Relaxed point defects in Ca3MoO6 (R-3)

Each is one defect in a periodic cell, named by the atoms that it adds and removes. Nearby atoms may have rearranged, and its site needn't be the most stable one. Unless it was free, the lattice is the bulk crystal's, which may come from another functional.

Th in place of one Ca atom (Ca23Mo8O48Th, atomic moments summing to 1.8 μB), loosely relaxed in r2SCAN:
80
Lattice="0 0 -10.9386 -9.3468 5.3964 -3.6462 9.3468 5.3964 -3.6462" pbc="T T T"
O 0.571 9.384 -17.055
Ca -1.489 8.936 -15.978
O -4.051 6.589 -15.366
O 5.288 6.61 -15.351
O 3.072 8.315 -15.363
O -0.987 9.531 -13.807
O 0.577 3.955 -13.462
O -1.538 5.622 -13.457
O 0.95 6.623 -13.443
O 7.746 5.597 -13.343
Ca -3.8 5.921 -13.19
Ca 5.493 5.876 -13.184
Ca 2.35 8.429 -13.215
Mo 0.022 10.75 -12.71
Ca -1.46 3.565 -12.356
Ca 2.309 5.044 -12.345
Ca -6.983 5.073 -12.347
Ca -0.876 7.566 -12.339
O -5.592 6.873 -12.06
O 3.704 6.876 -12.074
O -3.125 7.889 -12.073
O 3.061 2.904 -11.724
O -3.695 4.002 -11.727
O 5.629 3.962 -11.695
O 0.64 9.283 -11.716
Mo 4.624 8.1 -10.924
O -1.043 3.998 -10.162
O -7.762 5.211 -10.175
O 1.603 5.164 -10.154
O -0.655 6.937 -10.181
O -4.09 6.671 -9.784
O 5.267 6.664 -9.835
O 3.138 8.303 -9.804
O 1.02 1.256 -9.713
Ca -3.245 4.565 -9.56
Ca 2.42 3.045 -9.534
Ca 6.138 4.549 -9.529
Ca 0.858 8.596 -9.532
Mo 0.019 5.455 -9.114
Th -0.844 2.163 -8.741
Ca 3.214 6.242 -8.685
Ca -6.128 6.263 -8.698
Ca -2.339 7.752 -8.705
O -3.138 2.479 -8.48
O -0.978 9.546 -8.5
O -5.272 4.128 -8.44
O 4.116 4.153 -8.417
O -1.594 5.561 -8.076
O 7.759 5.622 -8.058
O 1.03 6.739 -8.058
O 0.653 3.791 -8.044
Mo 4.692 2.709 -7.281
Mo 0.031 10.709 -7.34
O -0.653 1.555 -6.535
O -5.669 6.802 -6.527
O 3.698 6.818 -6.529
O -3.075 7.876 -6.526
O 3.149 2.921 -6.151
O -3.716 3.917 -6.198
O 5.637 3.935 -6.155
Ca -2.321 5.737 -5.9
Ca 7.027 5.742 -5.859
Ca 1.466 7.252 -5.888
Ca 0.892 3.223 -5.846
Mo -4.682 8.084 -5.48
Ca -5.539 4.897 -5.055
Ca 3.81 4.893 -5.064
Ca -2.349 2.367 -5.046
O -7.772 5.163 -4.854
O -0.958 4.182 -4.78
O 1.546 5.2 -4.772
O -0.579 6.835 -4.794
O 0.976 1.283 -4.412
Mo -0.001 5.405 -3.652
O -3.057 2.484 -2.874
O -5.285 4.193 -2.892
O 4.041 4.178 -2.892
Ca 1.453 1.835 -2.214
Mo -4.666 2.703 -1.831
O -0.589 1.445 -1.027

Th in place of one Ca atom (Ca23Mo8O48Th, charge +1, atomic moments summing to 0.9 μB), loosely relaxed in r2SCAN:
80
Lattice="0 0 -10.9386 -9.3468 5.3964 -3.6462 9.3468 5.3964 -3.6462" pbc="T T T"
O 0.576 9.371 -17.059
Ca -1.487 8.932 -15.991
O -4.054 6.594 -15.363
O 5.29 6.609 -15.359
O 3.079 8.318 -15.359
Mo -0.003 5.402 -14.586
O -0.975 9.542 -13.811
O 0.577 3.956 -13.461
O -1.533 5.619 -13.446
O 0.949 6.625 -13.438
O 7.748 5.598 -13.345
Ca -3.8 5.915 -13.188
Ca 5.49 5.873 -13.194
Ca 2.355 8.425 -13.217
Mo 0.026 10.748 -12.704
Ca -1.459 3.556 -12.357
Ca 2.319 5.042 -12.361
Ca -6.985 5.066 -12.351
Ca -0.878 7.573 -12.365
O -5.593 6.874 -12.062
O 3.708 6.874 -12.07
O -3.121 7.886 -12.069
O 3.061 2.909 -11.723
O -3.687 3.994 -11.723
O 5.632 3.965 -11.702
O 0.629 9.288 -11.703
Mo 4.621 8.098 -10.919
O -7.766 5.203 -10.167
O 1.581 5.17 -10.159
O -0.613 6.882 -10.175
O -1.016 4.045 -10.146
O -4.087 6.669 -9.786
O 5.263 6.665 -9.832
O 3.135 8.291 -9.795
O 1.005 1.261 -9.706
Ca -3.255 4.562 -9.558
Ca 2.427 3.036 -9.548
Ca 6.139 4.545 -9.538
Ca 0.87 8.619 -9.521
Mo 0.02 5.463 -9.11
Th -0.857 2.143 -8.74
Ca 3.241 6.234 -8.673
Ca -6.124 6.268 -8.699
Ca -2.367 7.769 -8.694
O -3.134 2.476 -8.483
O -0.978 9.531 -8.499
O -5.273 4.124 -8.432
O 4.115 4.148 -8.429
O 0.633 3.848 -8.063
O -1.575 5.583 -8.069
O 7.761 5.627 -8.069
O 0.997 6.684 -8.053
Mo 4.689 2.707 -7.286
Mo 0.029 10.709 -7.348
O -0.641 1.562 -6.544
O -5.67 6.801 -6.526
O 3.683 6.82 -6.526
O -3.078 7.871 -6.529
O 3.145 2.923 -6.162
O -3.721 3.917 -6.202
O 5.632 3.935 -6.164
Ca -2.329 5.742 -5.885
Ca 7.026 5.744 -5.862
Ca 1.47 7.263 -5.853
Ca 0.889 3.229 -5.847
Mo -4.683 8.085 -5.48
Ca -5.536 4.903 -5.052
Ca 3.81 4.893 -5.063
Ca -2.347 2.372 -5.047
O -7.773 5.165 -4.853
O -0.956 4.186 -4.781
O 1.542 5.199 -4.77
O -0.582 6.835 -4.783
O 0.971 1.283 -4.42
O -3.059 2.483 -2.878
O -5.283 4.187 -2.891
O 4.038 4.175 -2.893
Ca 1.453 1.84 -2.215
Mo -4.662 2.704 -1.831
O -0.59 1.447 -1.041

Th in place of one Ca atom (Ca53Mo18O108Th, charge +2), loosely relaxed in r2SCAN:
180
Lattice="4.6734 -8.0946 10.9386 -9.3468 0 10.9386 -4.6734 -8.0946 -10.9386" pbc="T T T"
O -5.317 -6.527 -6.554
O -5.654 -9.348 -6.521
O -3.102 -8.3 -6.519
Mo -4.65 -8.162 -5.4
O -4.059 -9.605 -4.392
O -6.271 -7.861 -4.437
O -3.707 -6.819 -4.424
O -1.542 -10.571 -2.508
O -8.376 -9.57 -2.529
O -4.102 -4.144 -2.525
Ca -3.806 -10.301 -2.192
Ca -6.999 -7.749 -2.241
Ca -3.217 -6.252 -2.233
Ca -1.471 -12.626 -1.419
Ca -7.019 -11.131 -1.41
Ca -10.175 -8.617 -1.418
Ca -0.88 -8.587 -1.443
Ca -6.137 -4.543 -1.409
Ca -2.374 -3.068 -1.421
O -5.629 -9.315 -1.133
O -12.474 -8.325 -1.136
O -3.14 -8.31 -1.131
O -5.259 -6.656 -1.136
O -0.95 -1.246 -1.138
O -0.585 -14.764 -1.041
O -3.691 -12.21 -0.768
O -8.726 -6.889 -0.773
O -1.607 -5.187 -0.776
Mo -4.683 -8.085 0
O -1.011 -12.148 0.805
O -7.745 -11.004 0.766
O -9.97 -9.298 0.766
O -0.613 -9.315 0.757
O -5.659 -3.988 0.764
O -3.072 -2.904 0.762
O -4.096 -9.527 1.141
O -6.211 -7.878 1.135
O -3.722 -6.869 1.133
Ca -3.269 -11.631 1.389
Ca -8.477 -7.581 1.408
Ca -2.328 -5.056 1.402
Mo -9.341 -10.796 1.819
Mo 0.02 -10.707 1.828
Mo -4.685 -2.711 1.819
Th -0.868 -14.01 2.23
Ca -6.141 -9.934 2.242
Ca -5.542 -5.909 2.241
Ca -11.657 -8.436 2.254
Ca -2.379 -8.421 2.252
Ca -1.49 -1.875 2.252
O -3.119 -13.72 2.467
O -5.269 -12.07 2.511
O -10.289 -6.619 2.523
O -0.949 -6.631 2.506
O -7.807 -5.608 2.516
O -0.58 -3.964 2.509
O -8.725 -12.284 2.882
O 0.62 -12.341 2.881
O -10.954 -10.578 2.874
O -1.579 -10.612 2.868
O -8.369 -9.51 2.876
O 0.983 -9.52 2.894
O -4.055 -4.193 2.871
O -6.28 -2.493 2.875
O -3.698 -1.419 2.876
Mo -0.001 -5.403 3.645
Mo -4.752 -13.485 3.687
Mo -9.326 -5.392 3.66
O -5.661 -9.381 4.417
O -3.071 -8.315 4.415
O -5.293 -6.606 4.415
O -3.727 -12.269 4.743
O -4.095 -14.919 4.758
O -6.229 -13.275 4.802
O -8.758 -6.833 4.788
O 0.583 -6.836 4.777
O -10.875 -5.178 4.784
O -1.541 -5.189 4.77
O -8.384 -4.173 4.789
O 0.948 -4.173 4.78
Ca -11.654 -10.471 5.034
Ca -3.812 -4.89 5.046
Ca -6.994 -2.357 5.05
Ca -3.225 -0.856 5.048
Ca -8.506 -12.974 5.065
Ca 0.89 -12.961 5.107
Ca -2.333 -10.444 5.059
Ca -7.888 -8.949 5.052
Ca 1.473 -8.933 5.099
Mo -4.68 -8.092 5.473
Ca -6.144 -15.359 5.912
Ca -2.355 -13.812 5.889
Ca -5.543 -11.276 5.9
Ca -10.793 -7.229 5.878
Ca -1.468 -7.243 5.88
Ca -7.014 -5.742 5.894
Ca 2.318 -5.737 5.897
Ca -10.216 -3.206 5.878
Ca -0.879 -3.249 5.888
O -3.133 -2.917 6.145
O -10.311 -12.014 6.163
O -0.963 -12.003 6.157
O -7.817 -11.01 6.164
O 1.536 -10.993 6.172
O -9.941 -9.354 6.157
O -0.584 -9.35 6.16
O -5.625 -3.922 6.16
O -5.252 -1.262 6.156
O -4.053 -9.594 6.523
O -6.275 -7.89 6.528
O -3.691 -6.815 6.521
Mo -9.352 -10.785 7.291
Mo -0.014 -10.782 7.299
Mo -4.663 -2.708 7.285
O -5.668 -14.781 8.071
O -3.076 -13.704 8.055
O -5.296 -12.001 8.059
O -10.34 -6.672 8.051
O -0.983 -6.675 8.057
O -7.748 -5.603 8.067
O 1.611 -5.613 8.078
O -9.97 -3.9 8.059
O -0.61 -3.902 8.061
O -8.778 -12.231 8.432
O -1.542 -10.577 8.432
O -8.4 -9.569 8.427
O 0.95 -9.567 8.436
O -4.085 -4.136 8.423
O -6.198 -2.481 8.429
Ca -8.451 -2.246 8.646
Ca -7.879 -14.317 8.701
Ca -3.815 -10.279 8.704
Ca -7.001 -7.753 8.702
Ca 2.317 -7.74 8.707
Ca -3.221 -6.254 8.696
Mo -4.668 -13.491 9.113
Mo -9.35 -5.395 9.112
Mo -0.013 -5.404 9.114
Ca -7.023 -11.136 9.523
Ca -0.881 -8.61 9.535
Ca -6.126 -4.543 9.539
O -5.64 -9.322 9.817
O -3.148 -8.31 9.804
O -5.263 -6.658 9.811
O -6.285 -13.278 10.161
O -3.696 -12.215 10.169
O -8.742 -6.896 10.163
O 0.61 -6.895 10.173
O -1.604 -5.185 10.167
O -8.368 -4.11 10.17
Mo -4.677 -8.094 10.939
Mo -9.311 -0.097 10.861
O -7.776 -11.029 11.723
O -0.637 -9.308 11.706
O -5.657 -3.982 11.713
O -8.388 -14.966 12.114
O -4.093 -9.534 12.076
O -6.217 -7.885 12.084
O 3.137 -7.889 12.12
O -3.723 -6.876 12.076
O -8.771 -1.421 12.084
Ca -6.924 -13.155 12.335
Ca -3.211 -11.646 12.344
Ca 0.819 -7.617 12.34
Ca -8.468 -7.534 12.325
Ca -2.345 -5.057 12.328
Ca -7.881 -3.558 12.352
Ca -6.099 -9.931 13.193
Ca -2.358 -8.444 13.18
Ca -5.537 -5.91 13.184
O -7.808 -5.608 13.448
O -5.245 -12.044 13.46
O -0.961 -6.612 13.457
O -5.668 -9.364 15.362
O -3.071 -8.297 15.362
O -5.295 -6.597 15.369
Mo -4.672 -8.087 16.413
O -4.052 -9.591 17.459
O -6.269 -7.88 17.486
O -3.688 -6.808 17.477

Th in place of one Ca atom (Ca23Mo8O48Th, charge +2), loosely relaxed in HSE06:
80
Lattice="0 0 -10.9386 -9.3468 5.3964 -3.6462 9.3468 5.3964 -3.6462" pbc="T T T"
O 0.574 9.386 -17.109
Ca -1.482 8.928 -15.973
O -4.062 6.607 -15.373
O 5.277 6.619 -15.369
O 3.088 8.333 -15.365
Mo -0.003 5.404 -14.585
O -0.978 9.57 -13.808
O 0.569 3.966 -13.463
O -1.527 5.616 -13.458
O 7.818 5.609 -13.412
O 0.943 6.618 -13.448
Ca -3.799 5.923 -13.193
Ca 5.495 5.881 -13.202
Ca 2.364 8.411 -13.223
Mo 0.028 10.738 -12.698
Ca -1.463 3.569 -12.355
Ca 2.314 5.049 -12.356
Ca -0.889 7.565 -12.381
Ca -6.984 5.068 -12.328
O -5.601 6.886 -12.062
O 3.725 6.881 -12.055
O -3.135 7.891 -12.059
O 3.073 2.914 -11.728
O -3.69 3.98 -11.735
O 5.644 3.955 -11.716
O 0.601 9.29 -11.693
Mo 4.613 8.097 -10.907
O -7.784 5.186 -10.154
O -0.594 6.857 -10.175
O -1.015 4.041 -10.12
O 1.555 5.154 -10.148
O 0.945 1.222 -9.769
O -4.094 6.671 -9.806
O 5.256 6.681 -9.836
O 3.135 8.301 -9.792
Ca 2.427 3.03 -9.56
Ca -3.276 4.551 -9.573
Ca 0.885 8.578 -9.555
Ca 6.131 4.548 -9.544
Mo 0.021 5.466 -9.107
Th -0.867 2.181 -8.704
Ca 3.257 6.231 -8.652
Ca -6.115 6.266 -8.691
Ca -2.404 7.747 -8.685
O -3.122 2.468 -8.473
O -5.265 4.105 -8.421
O 4.112 4.135 -8.421
O -0.942 9.554 -8.425
O 0.612 3.852 -8.063
O -1.56 5.59 -8.08
O 7.778 5.646 -8.08
O 0.987 6.648 -8.051
Mo 0.029 10.711 -7.368
Mo 4.684 2.705 -7.292
O -0.624 1.571 -6.553
O -5.673 6.813 -6.511
O 3.683 6.838 -6.516
O -3.086 7.869 -6.525
O 3.163 2.918 -6.17
O -3.726 3.91 -6.215
O 5.638 3.918 -6.167
Ca -2.317 5.741 -5.886
Ca 6.989 5.758 -5.897
Ca 0.902 3.236 -5.838
Ca 1.479 7.25 -5.837
Mo -4.678 8.091 -5.478
Ca 3.811 4.885 -5.055
Ca -2.346 2.387 -5.043
Ca -5.506 4.904 -5.045
O -0.945 4.199 -4.771
O -7.815 5.17 -4.779
O 1.537 5.199 -4.751
O -0.573 6.836 -4.768
O 0.97 1.265 -4.428
O -3.076 2.479 -2.875
O -5.279 4.187 -2.883
O 4.059 4.168 -2.882
Ca 1.465 1.879 -2.246
Mo -4.666 2.71 -1.832
O -0.581 1.413 -1.046

Th in place of one Ca atom (Ca23Mo8O48Th, charge +1, atomic moments summing to 0.9 μB), loosely relaxed in HSE06:
80
Lattice="0 0 -10.9386 -9.3468 5.3964 -3.6462 9.3468 5.3964 -3.6462" pbc="T T T"
O 0.571 9.386 -17.081
Ca -1.492 8.94 -15.987
O -4.074 6.601 -15.368
O 5.267 6.618 -15.367
O 3.092 8.329 -15.364
O -0.978 9.563 -13.809
O 0.571 3.964 -13.471
O -1.524 5.615 -13.456
O 0.946 6.615 -13.453
O 7.748 5.594 -13.349
Ca -3.796 5.918 -13.194
Ca 5.497 5.879 -13.193
Ca 2.366 8.415 -13.224
Mo 0.03 10.738 -12.702
Ca 2.316 5.043 -12.357
Ca -0.881 7.565 -12.378
Ca -1.457 3.562 -12.347
Ca -6.988 5.077 -12.34
O -5.579 6.882 -12.057
O 3.717 6.882 -12.06
O -3.125 7.891 -12.059
O 3.07 2.918 -11.732
O 5.626 3.941 -11.699
O -3.684 3.976 -11.725
O 0.608 9.287 -11.71
Mo -4.654 8.103 -10.934
Mo 4.615 8.1 -10.912
O -7.778 5.187 -10.156
O 1.567 5.156 -10.155
O -0.59 6.845 -10.192
O -1.017 4.055 -10.124
O -4.089 6.68 -9.794
O 5.259 6.676 -9.837
O 3.141 8.287 -9.801
O 1.008 1.258 -9.706
Ca 2.429 3.031 -9.555
Ca -3.262 4.563 -9.56
Ca 6.138 4.55 -9.541
Ca 0.868 8.626 -9.535
Mo 0.025 5.468 -9.106
Th -0.857 2.128 -8.736
Ca 3.245 6.231 -8.664
Ca -6.12 6.27 -8.694
Ca -2.373 7.775 -8.678
O -3.142 2.485 -8.473
O -0.965 9.532 -8.511
O -5.27 4.115 -8.422
O 4.12 4.14 -8.42
O 0.608 3.865 -8.064
O -1.558 5.603 -8.069
O 7.783 5.641 -8.076
O 0.991 6.655 -8.049
Mo 0.029 10.711 -7.347
O -0.626 1.566 -6.545
O -5.669 6.823 -6.525
O 3.679 6.841 -6.524
O -3.094 7.863 -6.52
O 3.158 2.92 -6.174
O -3.731 3.91 -6.206
O 5.625 3.928 -6.17
Ca 0.892 3.226 -5.855
Ca -2.331 5.744 -5.886
Ca 7.027 5.737 -5.868
Ca 1.472 7.264 -5.844
Ca 3.808 4.892 -5.061
Ca -2.344 2.375 -5.048
Ca -5.545 4.906 -5.043
O -7.783 5.163 -4.864
O -0.95 4.195 -4.775
O 1.532 5.198 -4.765
O -0.579 6.828 -4.77
O 0.969 1.265 -4.428
Mo -0.003 5.398 -3.651
O -3.072 2.474 -2.872
O -5.264 4.181 -2.884
O 4.057 4.17 -2.888
Ca 1.456 1.838 -2.221
Mo -4.659 2.705 -1.832
Mo 4.662 2.692 -1.832
O -0.587 1.437 -1.015

Th in place of one Ca atom (Ca23Mo8O48Th, atomic moments summing to 1.9 μB), loosely relaxed in HSE06:
80
Lattice="0 0 -10.9386 -9.3468 5.3964 -3.6462 9.3468 5.3964 -3.6462" pbc="T T T"
O 0.566 9.394 -17.069
Ca -1.487 8.941 -15.982
O -4.073 6.597 -15.372
O 5.269 6.621 -15.358
O 3.086 8.327 -15.369
Mo 0 5.407 -14.59
O -0.986 9.563 -13.806
O 0.576 3.966 -13.474
O -1.527 5.62 -13.463
O 0.944 6.618 -13.45
O 7.749 5.602 -13.343
Ca -3.8 5.921 -13.196
Ca 5.498 5.881 -13.19
Ca 2.36 8.422 -13.224
Mo 0.026 10.742 -12.703
Ca -1.457 3.56 -12.347
Ca 2.307 5.044 -12.341
Ca -6.989 5.077 -12.345
Ca -0.88 7.553 -12.325
O -5.583 6.88 -12.05
O 3.713 6.879 -12.067
O -3.135 7.892 -12.067
O 3.077 2.915 -11.73
O 5.631 3.942 -11.697
O -3.7 3.985 -11.738
O 0.622 9.298 -11.718
Mo -4.653 8.104 -10.927
Mo 4.621 8.099 -10.918
O -1.063 3.991 -10.156
O -7.779 5.195 -10.169
O -0.642 6.944 -10.175
O 1.575 5.149 -10.149
O -4.088 6.678 -9.796
O 5.261 6.673 -9.841
O 3.146 8.301 -9.822
O 1.015 1.251 -9.716
Ca -3.243 4.559 -9.57
Ca 2.411 3.036 -9.533
Ca 6.132 4.549 -9.531
Ca 0.852 8.596 -9.518
Mo 0.017 5.452 -9.115
Th -0.829 2.167 -8.74
Ca 3.208 6.238 -8.674
Ca -6.119 6.262 -8.697
Ca -2.331 7.756 -8.706
O -3.141 2.478 -8.462
O -0.978 9.554 -8.492
O -5.264 4.115 -8.433
O 4.116 4.141 -8.408
O -1.571 5.568 -8.076
O 7.777 5.634 -8.065
O 1.041 6.74 -8.065
O 0.652 3.785 -8.036
Mo 0.03 10.719 -7.342
O -0.638 1.554 -6.529
O -5.668 6.823 -6.528
O 3.698 6.835 -6.524
O -3.092 7.863 -6.521
O 3.166 2.917 -6.156
O -3.725 3.908 -6.201
O 5.631 3.926 -6.168
Ca 0.898 3.228 -5.852
Ca -2.322 5.736 -5.901
Ca 7.026 5.737 -5.861
Ca 1.459 7.256 -5.901
Mo -4.681 8.087 -5.481
Ca -5.547 4.9 -5.052
Ca 3.81 4.892 -5.061
Ca -2.347 2.37 -5.039
O -7.78 5.167 -4.854
O -0.951 4.192 -4.771
O 1.536 5.207 -4.762
O -0.578 6.828 -4.779
O 0.976 1.264 -4.423
O -3.073 2.473 -2.87
O -5.271 4.184 -2.893
O 4.061 4.172 -2.886
Ca 1.454 1.836 -2.217
Mo -4.668 2.705 -1.835
O -0.585 1.435 -1.031
